Relaxed structures from a DFT study of these cases:
- HfCl4 adsorbed on a full inhibitor layer of butanethiol (bound by BuSH + OH* → C4H9S* + H2O; 3.0 per nm²) on hydroxylated monoclinic ZrO2(-111), with 4.5 bridging OH per nm²
- the reaction O-H* + HfCl4 → O-HfCl3* + HCl at a full inhibitor layer of butanethiol (bound by BuSH + OH* → C4H9S* + H2O; 3.0 per nm²) on hydroxylated monoclinic ZrO2(-111), with 4.5 bridging OH per nm²
- the reaction [C4H9S]* + HfCl4 → Cl* + [C4H9S]HfCl3 at a full inhibitor layer of butanethiol (bound by BuSH + OH* → C4H9S* + H2O; 3.0 per nm²) on hydroxylated monoclinic ZrO2(-111), with 4.5 bridging OH per nm²
- HfCl4 adsorbed on a full inhibitor layer of butanethiol (bound by BuSH + OH* → C4H9S* + H2O; 3.0 per nm²), less one molecule per cell, on hydroxylated monoclinic ZrO2(-111), with 4.5 bridging OH per nm²
- the reaction O-H* + HfCl4 → O-HfCl3* + HCl at a full inhibitor layer of butanethiol (bound by BuSH + OH* → C4H9S* + H2O; 3.0 per nm²), less one molecule per cell, on hydroxylated monoclinic ZrO2(-111), with 4.5 bridging OH per nm²
- the reaction [C4H9S]* + HfCl4 → Cl* + [C4H9S]HfCl3 at a full inhibitor layer of butanethiol (bound by BuSH + OH* → C4H9S* + H2O; 3.0 per nm²), less one molecule per cell, on hydroxylated monoclinic ZrO2(-111), with 4.5 bridging OH per nm²

They can include metastable forms and reference structures, such as a clean host or a free molecule. Learned potentials proposed many of the starting structures, and made any amorphous part.

A slab (C16Cl4H44HfO74S4Zr36), relaxed in r2SCAN+rVV10 with the first 45 atoms held:
179
Lattice="11.9703 0 0 -4.9808 11.1149 0 0 0 30" pbc="T T F"
H 0.136 2.003 6.001
H 6.455 5.707 6.001
H 0.808 9.414 6
H 7.439 2.711 6.131
H 1.79 6.416 6.131
H -3.862 10.115 6.135
O -0.314 2.757 6.399
O 6.005 6.461 6.4
O 0.357 10.167 6.4
O 7.946 3.331 6.665
O 2.297 7.037 6.664
O -3.355 10.739 6.665
O 10.665 0.424 7.316
O 5.014 4.129 7.315
O -0.636 7.834 7.316
O 4.149 0.677 7.63
O 8.146 0.699 7.563
Zr 9.684 2.355 7.648
O -1.501 4.382 7.631
O 2.496 4.404 7.561
Zr 4.033 6.059 7.648
O -3.155 8.109 7.562
O 4.819 8.087 7.63
Zr -1.617 9.764 7.648
Zr 3.741 2.632 8.046
Zr -1.91 6.337 8.046
Zr 4.411 10.042 8.046
Zr 6.226 0.108 8.101
Zr 0.575 3.813 8.1
Zr 6.894 7.518 8.101
O 1.751 2.014 8.175
O 8.07 5.719 8.178
O 2.42 9.424 8.178
Zr 0.501 0.4 8.405
Zr 6.821 4.106 8.405
Zr 1.17 7.811 8.405
O 5.89 2.14 8.743
O 0.24 5.845 8.743
O 6.559 9.55 8.743
O -0.659 2.231 9.026
O 5.661 5.936 9.027
O 0.01 9.641 9.027
O 8.57 3.07 9.241
O 2.919 6.775 9.241
O -2.731 10.48 9.241
O 3.8 3.006 9.996
O -1.848 6.729 9.97
O 4.458 10.412 9.986
O 6.68 0.185 10.333
O 1.039 3.893 10.314
O 7.332 7.594 10.301
O 0.247 0.327 10.541
O 6.56 4.016 10.544
O 0.918 7.724 10.546
Zr -0.087 5.733 10.838
Zr 6.222 9.444 10.839
Zr 5.547 2.038 10.875
O -1.404 4.17 11.018
O 4.25 0.461 11.051
O 4.919 7.869 11.081
Zr -0.271 2.341 11.161
Zr 6.046 6.032 11.166
Zr 0.399 9.739 11.188
Zr 8.625 3.551 11.251
Zr 2.972 7.236 11.273
Zr -2.683 10.969 11.261
O 9.738 1.729 11.403
O 4.095 5.43 11.415
O -1.553 9.146 11.429
Zr -2.881 7.579 11.544
Zr 8.425 0.159 11.581
Zr 2.797 3.852 11.601
O 1.801 1.883 11.897
O 8.104 5.58 11.854
O 2.482 9.243 11.902
O 7.308 1.998 12.111
O 1.651 5.689 12.093
O -4.008 9.408 12.051
O -1.137 6.598 12.394
O 5.216 10.338 12.428
O 4.563 2.914 12.483
O -0.211 2.803 13.168
O 6.065 6.431 13.223
O 0.481 10.239 13.211
O 8.965 3.652 13.421
O -2.376 11.053 13.425
O 3.358 7.27 13.553
O -3.21 7.471 13.635
O 8.077 0.034 13.679
O 2.538 3.829 13.72
Zr 1.486 1.775 14.037
Zr 7.876 5.455 14.003
Zr 2.22 9.153 14.036
O 0.891 7.607 14.111
O 0.245 0.177 14.318
Zr 7.736 2.074 14.299
O 6.569 3.868 14.298
Zr 2.013 5.773 14.329
Zr -1.101 7.022 14.324
Zr -3.542 9.479 14.305
Zr 5.233 10.718 14.367
Zr 4.595 3.265 14.499
O 5.787 1.469 14.699
O 0.11 5.223 14.671
O 6.458 8.907 14.664
Zr -0.668 11.031 14.734
O 9.774 1.56 14.757
Zr -1.311 3.614 14.764
Zr 5.147 7.372 14.802
O -1.474 8.987 14.755
O 3.29 1.758 15.075
O -2.319 5.506 15.076
O 4.005 9.182 15.103
O 3.966 5.272 15.409
O 6.873 6.324 15.62
O 0.408 2.668 15.654
S 1.018 9.904 16.343
H 7.988 0.146 16.391
H 0.857 2.975 16.463
H 7.149 6.405 16.535
S 8.891 3.045 16.669
S -2.809 10.185 16.663
S 1.907 6.742 16.819
H 0.507 0.805 16.899
H -0.333 7.458 16.906
C 2.203 11.073 17.108
Cl 5.167 3.201 17.19
H -0.219 5.692 17.233
H 6.666 0.9 17.29
H 8.903 5.331 17.373
Cl 4.992 7.375 17.436
Hf 3.716 5.153 17.531
C 0.21 6.672 17.457
C 1 0.125 17.591
H 7.302 4.589 17.61
C 8.376 4.445 17.734
H 6.277 9.922 17.682
Cl 1.904 3.669 18.119
H 3.161 9.492 18.203
H 1.607 0.723 18.274
C 2.782 10.502 18.392
C 6.944 10.454 18.373
H 8.631 0 18.667
H -1.565 8.286 18.826
H 11.302 0.076 18.897
C 0.144 6.997 18.94
H 7.928 8.606 18.867
H -1.967 6.591 19.016
H 7.98 2.149 19.166
C 8.697 4.167 19.198
H 0.819 7.828 19.157
H 0.874 9.973 19.231
H 9.767 3.948 19.302
C -1.275 7.37 19.353
C 7.505 9.469 19.392
H 0.506 6.136 19.511
C 1.787 10.491 19.545
H 6.466 0.406 19.766
C 7.873 3.035 19.798
H 6.814 3.313 19.768
H 8.507 5.086 19.767
Cl 4.316 5.356 19.819
H 5.599 8.559 19.901
H -3.626 9.942 19.917
C 6.458 9.012 20.399
H 2.631 8.791 20.599
C 2.364 9.834 20.79
C -1.412 7.562 20.856
H 6.093 9.857 20.988
H -2.428 7.854 21.127
H 6.862 8.272 21.092
H 3.272 10.348 21.115
C 8.286 2.705 21.224
H -0.734 8.34 21.213
H 9.329 2.382 21.264
H -1.171 6.641 21.392
H 7.673 1.904 21.642
H 1.656 9.853 21.621
H 8.183 3.575 21.876

A slab (C16Cl4H44HfO74S4Zr36), relaxed in r2SCAN+rVV10 with the first 45 atoms held:
179
Lattice="11.9703 0 0 -4.9808 11.1149 0 0 0 30" pbc="T T F"
H 0.136 2.003 6.001
H 6.455 5.707 6.001
H 0.808 9.414 6
H 7.439 2.711 6.131
H 1.79 6.416 6.131
H -3.862 10.115 6.135
O -0.314 2.757 6.399
O 6.005 6.461 6.4
O 0.357 10.167 6.4
O 7.946 3.331 6.665
O 2.297 7.037 6.664
O -3.355 10.739 6.665
O 10.665 0.424 7.316
O 5.014 4.129 7.315
O -0.636 7.834 7.316
O 4.149 0.677 7.63
O 8.146 0.699 7.563
Zr 9.684 2.355 7.648
O -1.501 4.382 7.631
O 2.496 4.404 7.561
Zr 4.033 6.059 7.648
O -3.155 8.109 7.562
O 4.819 8.087 7.63
Zr -1.617 9.764 7.648
Zr 3.741 2.632 8.046
Zr -1.91 6.337 8.046
Zr 4.411 10.042 8.046
Zr 6.226 0.108 8.101
Zr 0.575 3.813 8.1
Zr 6.894 7.518 8.101
O 1.751 2.014 8.175
O 8.07 5.719 8.178
O 2.42 9.424 8.178
Zr 0.501 0.4 8.405
Zr 6.821 4.106 8.405
Zr 1.17 7.811 8.405
O 5.89 2.14 8.743
O 0.24 5.845 8.743
O 6.559 9.55 8.743
O -0.659 2.231 9.026
O 5.661 5.936 9.027
O 0.01 9.641 9.027
O 8.57 3.07 9.241
O 2.919 6.775 9.241
O -2.731 10.48 9.241
O 3.8 3.008 9.997
O -1.848 6.728 9.971
O 4.461 10.413 9.986
O 6.68 0.185 10.334
O 1.038 3.894 10.316
O 7.333 7.595 10.304
O 0.247 0.327 10.543
O 6.559 4.016 10.545
O 0.917 7.723 10.548
Zr -0.086 5.732 10.839
Zr 6.222 9.443 10.84
Zr 5.547 2.038 10.875
O 4.249 0.461 11.049
O -1.405 4.17 11.018
O 4.92 7.868 11.08
Zr -0.271 2.341 11.161
Zr 6.046 6.033 11.17
Zr 0.398 9.739 11.191
Zr 8.624 3.552 11.252
Zr 2.971 7.235 11.274
Zr -2.682 10.971 11.261
O 9.738 1.729 11.405
O 4.096 5.431 11.419
O -1.554 9.146 11.428
Zr -2.881 7.576 11.547
Zr 8.425 0.159 11.579
Zr 2.796 3.853 11.603
O 1.801 1.886 11.896
O 8.101 5.578 11.858
O 2.484 9.243 11.898
O 7.309 1.998 12.109
O 1.652 5.689 12.096
O -4.007 9.407 12.056
O -1.139 6.595 12.397
O 5.215 10.333 12.429
O 4.56 2.911 12.484
O -0.211 2.806 13.171
O 6.065 6.439 13.23
O 0.482 10.238 13.212
O 8.964 3.653 13.425
O -2.372 11.058 13.422
O 3.359 7.271 13.557
O -3.214 7.465 13.64
O 8.077 0.036 13.678
O 2.539 3.835 13.725
Zr 1.486 1.776 14.039
Zr 7.872 5.455 14.013
Zr 2.222 9.157 14.035
O 0.893 7.605 14.109
O 0.248 0.175 14.307
Zr 7.735 2.072 14.296
O 6.566 3.868 14.292
Zr 2.012 5.779 14.337
Zr -1.1 7.017 14.328
Zr -3.538 9.478 14.297
Zr 5.235 10.717 14.367
Zr 4.593 3.269 14.5
O 5.789 1.469 14.704
O 0.11 5.22 14.67
O 6.465 8.91 14.687
O -1.477 8.985 14.74
Zr -0.67 11.037 14.738
O 9.777 1.556 14.754
Zr -1.311 3.61 14.767
Zr 5.146 7.375 14.811
O 3.29 1.763 15.071
O -2.321 5.5 15.084
O 4.007 9.185 15.102
O 3.964 5.279 15.416
O 6.858 6.313 15.635
O 0.408 2.664 15.657
S 1.001 9.862 16.325
H 0.851 2.958 16.474
H 7.136 6.412 16.549
S -2.764 10.225 16.641
S 8.879 3.013 16.668
S 1.898 6.758 16.841
H -0.346 7.45 16.834
H 0.417 0.713 16.867
H 3.136 10.703 17.01
H 6.871 0.858 17.103
Cl 5.144 3.19 17.18
H -0.23 5.691 17.207
H 8.835 5.304 17.339
C 2.112 10.926 17.321
C 0.18 6.68 17.423
Hf 3.712 5.159 17.534
Cl 4.964 7.398 17.458
C 1.046 0.161 17.567
C 8.358 4.405 17.736
H 7.275 4.508 17.659
H 6.633 9.686 17.932
H 1.639 0.888 18.127
Cl 1.88 3.695 18.125
C 7.172 10.449 18.506
H 10.492 0.71 18.557
H -1.73 8.262 18.719
H -2.06 6.545 18.786
H -0.2 10.318 18.834
C 1.929 10.634 18.802
C 0.028 7.041 18.892
H 2.179 9.585 18.998
H 5.261 0.872 19.061
H 0.639 7.919 19.119
H 8.292 2.088 19.247
C 8.757 4.174 19.189
C -1.435 7.333 19.218
H -4.161 9.904 19.213
H 7.651 0.115 19.346
C 11.153 0.2 19.271
H 9.847 4.052 19.255
C 0.538 10.956 19.332
H 0.408 6.215 19.503
H 4.805 9.7 19.747
H -0.277 0.993 19.801
C 8.068 2.982 19.836
H 6.982 3.125 19.79
H 8.507 5.08 19.754
Cl 4.383 5.278 19.807
C 5.351 10.496 20.258
C -1.701 7.425 20.713
H 9.608 0 20.792
C 0.449 10.783 20.842
H -2.75 7.654 20.915
H 5.999 10.028 21.003
H 0.746 9.773 21.14
H -1.462 6.483 21.212
H -1.095 8.209 21.173
H -0.565 10.957 21.207
H 9.588 2.605 21.335
C 8.51 2.778 21.278
H 6.094 0.368 21.355
H 8.011 1.92 21.735
H 8.281 3.656 21.888

A slab (C16H44O74S4Zr36), relaxed in r2SCAN+rVV10 with the first 45 atoms held:
174
Lattice="11.9703 0 0 -4.9808 11.1149 0 0 0 30" pbc="T T F"
H 0.136 2.003 6.001
H 6.455 5.707 6.001
H 0.808 9.414 6
H 7.439 2.711 6.131
H 1.79 6.416 6.131
H -3.862 10.115 6.135
O -0.314 2.757 6.399
O 6.005 6.461 6.4
O 0.357 10.167 6.4
O 7.946 3.331 6.665
O 2.297 7.037 6.664
O -3.355 10.739 6.665
O 10.665 0.424 7.316
O 5.014 4.129 7.315
O -0.636 7.834 7.316
O 4.149 0.677 7.63
O 8.146 0.699 7.563
Zr 9.684 2.355 7.648
O -1.501 4.382 7.631
O 2.496 4.404 7.561
Zr 4.033 6.059 7.648
O -3.155 8.109 7.562
O 4.819 8.087 7.63
Zr -1.617 9.764 7.648
Zr 3.741 2.632 8.046
Zr -1.91 6.337 8.046
Zr 4.411 10.042 8.046
Zr 6.226 0.108 8.101
Zr 0.575 3.813 8.1
Zr 6.894 7.518 8.101
O 1.751 2.014 8.175
O 8.07 5.719 8.178
O 2.42 9.424 8.178
Zr 0.501 0.4 8.405
Zr 6.821 4.106 8.405
Zr 1.17 7.811 8.405
O 5.89 2.14 8.743
O 0.24 5.845 8.743
O 6.559 9.55 8.743
O -0.659 2.231 9.026
O 5.661 5.936 9.027
O 0.01 9.641 9.027
O 8.57 3.07 9.241
O 2.919 6.775 9.241
O -2.731 10.48 9.241
O 3.803 3.004 9.993
O -1.86 6.72 9.978
O 4.459 10.414 9.993
O 6.684 0.192 10.331
O 1.026 3.881 10.306
O 7.345 7.594 10.303
O 0.243 0.319 10.542
O 6.567 4.011 10.542
O 0.912 7.734 10.54
Zr -0.094 5.736 10.842
Zr 6.221 9.438 10.844
Zr 5.559 2.032 10.861
O 4.918 7.869 11.048
O 4.253 0.468 11.058
O -1.402 4.167 11.054
Zr 6.053 6.027 11.135
Zr -0.272 2.329 11.169
Zr 0.396 9.747 11.186
Zr 8.626 3.541 11.266
Zr 2.964 7.244 11.263
Zr -2.685 10.97 11.263
O 9.732 1.721 11.406
O 4.103 5.43 11.419
O -1.557 9.155 11.426
Zr 8.426 0.149 11.602
Zr 2.775 3.863 11.576
Zr -2.875 7.577 11.569
O 1.798 1.876 11.889
O 8.114 5.564 11.882
O 2.461 9.261 11.894
O 1.65 5.691 12.046
O 7.302 1.989 12.13
O -4.002 9.41 12.067
O -1.109 6.653 12.406
O 4.57 2.928 12.466
O 5.217 10.316 12.452
O -0.234 2.733 13.186
O 6.122 6.506 13.155
O 0.483 10.237 13.232
O 8.964 3.648 13.45
O -2.362 11.079 13.445
O 3.306 7.317 13.459
O 8.088 0.015 13.714
O 2.472 3.774 13.675
O -3.209 7.459 13.668
Zr 1.5 1.779 14.049
Zr 7.87 5.467 14.039
Zr 2.224 9.137 14.045
Zr 7.749 2.061 14.337
Zr 2.058 5.739 14.349
O 0.93 7.577 14.309
Zr -3.545 9.481 14.313
O 0.25 0.178 14.365
Zr 4.575 3.322 14.415
O 6.581 3.893 14.354
Zr -1.082 7 14.358
Zr 5.251 10.67 14.403
O 0.071 5.167 14.53
Zr 5.085 7.262 14.676
O 6.481 8.875 14.703
O 5.804 1.498 14.797
O 9.796 1.526 14.794
Zr -1.302 3.599 14.768
O -1.47 8.994 14.752
Zr -0.653 11.04 14.754
O 4.15 5.33 14.943
O 3.317 1.801 15.11
O -2.341 5.508 15.122
O 4.012 9.095 15.135
O 0.46 2.723 15.727
O 6.744 6.35 15.726
H 0.998 3.341 16.251
H 7.262 6.939 16.286
S 1.022 9.824 16.363
H 7.984 0.071 16.534
S 8.821 2.986 16.674
H 0.119 7.238 16.721
S -2.797 10.179 16.68
S 2.043 5.813 16.887
H 0.644 0.902 17.037
H 6.205 9.967 16.998
H -0.352 5.551 17.084
C 2.148 11.003 17.189
H 6.609 0.837 17.327
H 8.596 5.273 17.318
C 0.357 6.35 17.33
H 7.039 4.451 17.385
C 0.926 0.017 17.608
C 8.097 4.359 17.642
C 6.684 10.294 17.933
H 5.244 7.906 18.102
H 7.731 8.45 18.275
H 3.035 9.434 18.347
H 5.958 10.935 18.449
H 1.408 0.35 18.531
H -1.357 8.182 18.452
C 2.63 10.438 18.515
H -1.94 6.552 18.733
C 0.202 6.74 18.789
C 6.966 9.054 18.775
H 3.463 11.06 18.866
H 0.954 7.495 19.041
C 5.723 8.217 19.038
C 8.273 4.15 19.14
C -1.195 7.288 19.064
H 7.751 2.076 19.164
H 0.702 9.801 19.221
H 9.336 3.998 19.365
H 0.404 5.869 19.422
H 6.401 3.154 19.461
H 7.978 5.076 19.649
H 5.958 7.311 19.6
H 4.978 8.779 19.605
C 1.548 10.394 19.586
H 6.143 0.293 19.745
C 7.46 2.988 19.692
H 7.412 9.368 19.726
C -1.424 7.615 20.533
H -2.424 8.02 20.7
H 2.413 8.793 20.765
H -0.701 8.354 20.885
C 2.066 9.822 20.897
C 7.641 2.798 21.191
H -1.315 6.724 21.157
H 2.908 10.408 21.273
H 8.687 2.599 21.436
H 7.047 1.963 21.565
H 7.339 3.693 21.741
H 1.295 9.816 21.67

A slab (C16H44O74S4Zr36), relaxed in r2SCAN+rVV10 with the first 45 atoms held:
174
Lattice="11.9703 0 0 -4.9808 11.1149 0 0 0 30" pbc="T T F"
H 0.136 2.003 6.001
H 6.455 5.707 6.001
H 0.808 9.414 6
H 7.439 2.711 6.131
H 1.79 6.416 6.131
H -3.862 10.115 6.135
O -0.314 2.757 6.399
O 6.005 6.461 6.4
O 0.357 10.167 6.4
O 7.946 3.331 6.665
O 2.297 7.037 6.664
O -3.355 10.739 6.665
O 10.665 0.424 7.316
O 5.014 4.129 7.315
O -0.636 7.834 7.316
O 4.149 0.677 7.63
O 8.146 0.699 7.563
Zr 9.684 2.355 7.648
O -1.501 4.382 7.631
O 2.496 4.404 7.561
Zr 4.033 6.059 7.648
O -3.155 8.109 7.562
O 4.819 8.087 7.63
Zr -1.617 9.764 7.648
Zr 3.741 2.632 8.046
Zr -1.91 6.337 8.046
Zr 4.411 10.042 8.046
Zr 6.226 0.108 8.101
Zr 0.575 3.813 8.1
Zr 6.894 7.518 8.101
O 1.751 2.014 8.175
O 8.07 5.719 8.178
O 2.42 9.424 8.178
Zr 0.501 0.4 8.405
Zr 6.821 4.106 8.405
Zr 1.17 7.811 8.405
O 5.89 2.14 8.743
O 0.24 5.845 8.743
O 6.559 9.55 8.743
O -0.659 2.231 9.026
O 5.661 5.936 9.027
O 0.01 9.641 9.027
O 8.57 3.07 9.241
O 2.919 6.775 9.241
O -2.731 10.48 9.241
O 3.803 3.004 9.993
O -1.86 6.721 9.979
O 4.461 10.416 9.992
O 6.683 0.192 10.331
O 1.027 3.882 10.305
O 7.346 7.595 10.304
O 0.243 0.318 10.543
O 6.566 4.012 10.542
O 0.911 7.734 10.54
Zr -0.094 5.736 10.842
Zr 6.221 9.438 10.844
Zr 5.559 2.033 10.86
O -1.403 4.167 11.05
O 4.917 7.868 11.044
O 4.254 0.467 11.058
Zr 6.051 6.028 11.135
Zr -0.272 2.33 11.169
Zr 0.395 9.748 11.189
Zr 8.627 3.543 11.265
Zr 2.963 7.245 11.263
Zr -2.684 10.969 11.264
O 9.733 1.721 11.408
O 4.103 5.43 11.421
O -1.557 9.154 11.428
Zr 8.427 0.149 11.599
Zr 2.775 3.863 11.577
Zr -2.876 7.575 11.571
O 1.8 1.875 11.887
O 8.112 5.565 11.881
O 2.46 9.262 11.891
O 1.649 5.691 12.047
O 7.303 1.99 12.127
O -4.002 9.409 12.072
O -1.11 6.649 12.41
O 4.57 2.927 12.465
O 5.215 10.31 12.45
O -0.229 2.746 13.182
O 6.124 6.516 13.153
O 0.478 10.232 13.237
O 8.964 3.653 13.448
O -2.356 11.08 13.446
O 3.305 7.318 13.457
O 8.087 0.018 13.71
O 2.471 3.774 13.675
O -3.212 7.458 13.669
Zr 1.502 1.781 14.046
Zr 7.868 5.468 14.037
Zr 2.226 9.142 14.043
O 0.251 0.181 14.34
Zr 7.751 2.061 14.329
Zr 2.06 5.741 14.346
O 0.93 7.579 14.313
Zr -3.55 9.483 14.313
Zr 4.576 3.32 14.415
O 6.583 3.892 14.35
Zr -1.084 6.999 14.362
Zr 5.251 10.674 14.401
O 0.071 5.174 14.552
Zr 5.084 7.263 14.678
O 6.485 8.878 14.727
O 5.804 1.496 14.802
O 9.8 1.53 14.773
Zr -1.301 3.602 14.767
O -1.481 8.99 14.758
Zr -0.657 11.035 14.765
O 4.155 5.329 14.93
O 3.316 1.799 15.114
O -2.346 5.506 15.128
O 4.013 9.099 15.124
O 0.463 2.726 15.725
O 6.737 6.343 15.729
H 0.999 3.364 16.226
H 7.249 6.958 16.267
S 1.028 9.795 16.365
S 8.847 2.948 16.673
H 0.149 7.201 16.706
S -2.78 10.195 16.685
H 6.17 10.603 16.789
S 2.089 5.797 16.882
H 6.772 0.882 16.987
H 0.988 1.112 17.187
H 8.333 5.232 17.181
H 3.071 10.786 17.156
H -0.29 5.571 17.288
C 2.011 10.987 17.335
C 0.437 6.384 17.387
C 1.044 0.126 17.645
H 4.638 8.732 17.572
H 7.039 4.154 17.698
C 8.124 4.286 17.678
H 7.176 8.588 17.832
C 6.634 10.658 17.786
H 11.001 0.252 18.355
H -1.135 8.369 18.38
C 6.564 9.278 18.423
C 5.14 8.752 18.545
H 1.495 0.236 18.635
C 0.422 6.95 18.797
C 1.685 10.857 18.815
H 1.222 7.692 18.882
H 0.598 10.912 18.95
H 9.771 4.53 19.036
H -1.713 6.851 19.038
H 5.114 7.741 18.955
C 8.697 4.31 19.087
C -0.916 7.598 19.128
H 4.54 9.392 19.198
H 1.991 9.868 19.171
H 6.977 1.805 19.303
H 8.42 0.824 19.432
H 7.037 9.319 19.412
H 8.612 3.322 19.548
H 0.653 6.153 19.514
H 8.062 6.331 19.488
C 7.343 0.828 19.64
H 6.929 5.103 20.017
C 7.997 5.344 19.963
C -0.943 8.217 20.519
H -0.203 9.018 20.602
H -1.923 8.643 20.747
C 7.097 0.667 21.133
H -2.32 5.652 21.328
H -0.713 7.478 21.29
H 6.028 0.688 21.359
C 8.587 5.406 21.365
H 2.511 10.828 21.492
H 7.575 1.463 21.707
H 8.489 4.441 21.87
H 8.091 6.158 21.981

A slab (C16Cl3H43HfO74S4Zr36), relaxed in r2SCAN+rVV10 with the first 45 atoms held:
177
Lattice="11.9703 0 0 -4.9808 11.1149 0 0 0 30" pbc="T T F"
H 0.136 2.003 6.001
H 6.455 5.707 6.001
H 0.808 9.414 6
H 7.439 2.711 6.131
H 1.79 6.416 6.131
H -3.862 10.115 6.135
O -0.314 2.757 6.399
O 6.005 6.461 6.4
O 0.357 10.167 6.4
O 7.946 3.331 6.665
O 2.297 7.037 6.664
O -3.355 10.739 6.665
O 10.665 0.424 7.316
O 5.014 4.129 7.315
O -0.636 7.834 7.316
O 4.149 0.677 7.63
O 8.146 0.699 7.563
Zr 9.684 2.355 7.648
O -1.501 4.382 7.631
O 2.496 4.404 7.561
Zr 4.033 6.059 7.648
O -3.155 8.109 7.562
O 4.819 8.087 7.63
Zr -1.617 9.764 7.648
Zr 3.741 2.632 8.046
Zr -1.91 6.337 8.046
Zr 4.411 10.042 8.046
Zr 6.226 0.108 8.101
Zr 0.575 3.813 8.1
Zr 6.894 7.518 8.101
O 1.751 2.014 8.175
O 8.07 5.719 8.178
O 2.42 9.424 8.178
Zr 0.501 0.4 8.405
Zr 6.821 4.106 8.405
Zr 1.17 7.811 8.405
O 5.89 2.14 8.743
O 0.24 5.845 8.743
O 6.559 9.55 8.743
O -0.659 2.231 9.026
O 5.661 5.936 9.027
O 0.01 9.641 9.027
O 8.57 3.07 9.241
O 2.919 6.775 9.241
O -2.731 10.48 9.241
O 3.797 3.011 9.988
O -1.868 6.702 9.99
O 4.463 10.407 9.981
O 6.675 0.186 10.327
O 1.031 3.895 10.312
O 7.346 7.587 10.307
O 0.247 0.316 10.542
O 6.564 4.026 10.537
O 0.911 7.717 10.543
Zr -0.093 5.735 10.847
Zr 6.229 9.437 10.836
Zr 5.547 2.034 10.856
O 4.253 0.456 11.064
O -1.403 4.178 11.05
O 4.92 7.868 11.081
Zr -0.277 2.336 11.164
Zr 6.058 6.029 11.155
Zr 0.386 9.733 11.18
Zr 8.617 3.574 11.27
Zr 2.968 7.229 11.27
Zr -2.685 10.956 11.266
O 9.727 1.742 11.409
O 4.104 5.427 11.437
O -1.569 9.135 11.404
Zr 8.423 0.169 11.563
Zr 2.78 3.855 11.588
Zr -2.885 7.556 11.594
O 1.797 1.875 11.887
O 8.091 5.573 11.922
O 2.474 9.24 11.876
O 7.3 2.022 12.09
O 1.643 5.686 12.103
O -4.008 9.39 12.085
O 4.546 2.905 12.444
O -1.093 6.651 12.436
O 5.237 10.356 12.405
O -0.236 2.764 13.168
O 6.135 6.526 13.191
O 0.453 10.124 13.224
O -2.358 11.039 13.422
O 8.931 3.69 13.457
O 3.293 7.274 13.514
O 8.051 0.063 13.627
O 2.495 3.777 13.7
O -3.233 7.446 13.698
Zr 1.479 1.773 14.035
Zr 2.195 9.144 14.011
Zr 7.791 5.475 14.139
O 0.27 0.175 14.33
Zr 7.723 2.064 14.271
O 6.544 3.855 14.294
Zr -3.523 9.477 14.319
Zr 5.262 10.76 14.332
Zr 4.565 3.218 14.431
Zr 2.047 5.71 14.389
Zr -1.087 6.978 14.385
O 0.966 7.535 14.499
O 5.774 1.425 14.642
O 0.081 5.171 14.63
O 9.766 1.567 14.718
Zr 5.124 7.433 14.668
O 6.505 8.916 14.74
O -1.475 8.951 14.747
Zr -1.329 3.605 14.774
Zr -0.678 10.995 14.778
O 4.023 9.249 14.925
O 3.278 1.733 15.072
O 4.143 5.286 15.064
O -2.36 5.515 15.151
O 0.409 2.666 15.692
O 6.417 6.169 15.874
H 0.926 3.249 16.282
S 1.113 9.837 16.353
S 8.906 2.957 16.66
S -2.577 10.268 16.652
H 6.856 0.953 16.894
S 2.192 5.062 17.023
H 3.174 10.869 17.024
H 11.522 0.216 17.07
Cl 5.09 3.059 17.141
Hf 4.936 5.48 17.055
H 1.755 1.405 17.19
Cl 4.129 7.761 17.193
C 2.121 11.068 17.25
H 1.181 7.225 17.322
H 8.474 5.241 17.361
C 1.609 0.441 17.674
H 0.067 5.9 17.703
C 1.089 6.271 17.846
C 8.477 4.265 17.853
C 0.145 0.188 17.995
H 6.999 9.149 18.084
H 7.472 4.06 18.224
H 2.188 0.452 18.602
H -0.211 1.04 18.59
H -1.486 4.389 18.633
H 4.72 10.157 18.668
C 1.872 10.975 18.749
C 6.88 10.005 18.757
H 0.794 11.016 18.938
C 9.465 4.236 19.013
H 2.217 9.998 19.109
H 8.605 1.01 19.229
H 7.12 1.938 19.23
C 1.389 6.468 19.319
H 0.508 8.424 19.281
Cl 5.474 5.599 19.375
H 2.433 6.779 19.436
C 5.505 9.974 19.406
C 7.552 0.974 19.521
H 9.458 3.235 19.459
H -4.321 9.89 19.529
H -2.742 6.277 19.656
H 1.287 5.52 19.859
H -0.57 7.178 19.865
C 0.465 7.529 19.911
H 5.301 9.007 19.87
C 9.15 5.272 20.086
H 5.42 10.748 20.174
H 8.108 5.161 20.4
C 7.439 0.782 21.029
H -0.85 5.185 20.997
H 6.393 0.737 21.343
C -1.901 5.135 21.292
C 0.83 7.888 21.344
H 2.936 10.963 21.339
H 1.853 8.268 21.4
H 7.916 1.599 21.575
H 0.166 8.655 21.745
H 9.914 4.174 21.789
H -2.078 5.923 22.026
H 0.766 7.015 21.998
